Relaxed point defects in BaNiO3 (P63/mmc)

Each is one defect in a periodic cell, named by the atoms that it adds and removes. Nearby atoms may have rearranged, and its site needn't be the most stable one. Unless it was free, the lattice is the bulk crystal's, which may come from another functional.

Ni in place of one O atom (Ba12Ni13O35, charge +3, atomic moments summing to 1 μB), loosely relaxed in r2SCAN:
60
Lattice="0 0 -9.5584 0 -9.7856 0 -8.4746 -4.8928 0" pbc="T T T"
Ni -5.645 -9.855 -9.556
O -1.239 -10.373 -8.397
Ba -2.983 -8.217 -8.35
Ni 0 -6.263 -8.36
O -1.646 -5.799 -8.367
O -4.081 -5.666 -8.361
O -7.235 -5.479 -8.397
O -2.76 -3.538 -8.363
Ba -5.486 -3.328 -8.359
Ba -0.001 -3.186 -8.372
O -6.828 -10.693 -8.343
O -4.391 -10.559 -8.343
O -5.712 -8.431 -8.344
Ni -2.827 -4.96 -7.15
Ni 0.001 -0.057 -7.165
Ni -5.645 -9.853 -7.132
O -6.906 -9.124 -5.962
O -4.422 -9.1 -5.976
O -1.232 -9.089 -6.032
O -8.472 -6.338 -6.037
O -7.241 -4.196 -6.033
O -4.048 -4.207 -5.995
O -1.564 -4.234 -5.981
O -5.632 -11.27 -5.924
Ba -5.62 -6.561 -5.913
O -2.839 -6.378 -5.942
Ba -2.851 -1.675 -5.912
Ba -8.472 -11.436 -5.543
Ni -5.644 -9.81 -4.757
Ni -8.473 -4.914 -4.802
Ni -2.827 -4.917 -4.776
O -8.473 -13.294 -3.61
O -6.88 -10.528 -3.568
O -4.391 -10.519 -3.565
O -5.659 -8.363 -3.563
Ba -2.888 -8.194 -3.581
O -7.234 -5.639 -3.619
O -4.081 -5.625 -3.584
O -1.592 -5.636 -3.583
O -2.813 -3.47 -3.582
Ba -5.581 -3.306 -3.576
Ba -0.001 -3.264 -3.585
O -1.238 -0.746 -3.62
Ni -5.645 -9.812 -2.372
Ni -8.473 -4.92 -2.431
Ni -2.828 -4.918 -2.391
Ba -0.004 -6.551 -1.626
O -5.636 -11.272 -1.207
O -6.908 -9.13 -1.167
O -4.424 -9.104 -1.154
O -1.233 -9.097 -1.204
Ba -5.616 -6.565 -1.24
O -2.839 -6.378 -1.225
O -8.473 -6.346 -1.198
O -7.241 -4.204 -1.204
O -4.05 -4.208 -1.173
O -1.566 -4.234 -1.186
Ba -2.852 -1.673 -1.241
Ni 0 -0.063 -0.071
Ni -2.828 -4.961 -0.017
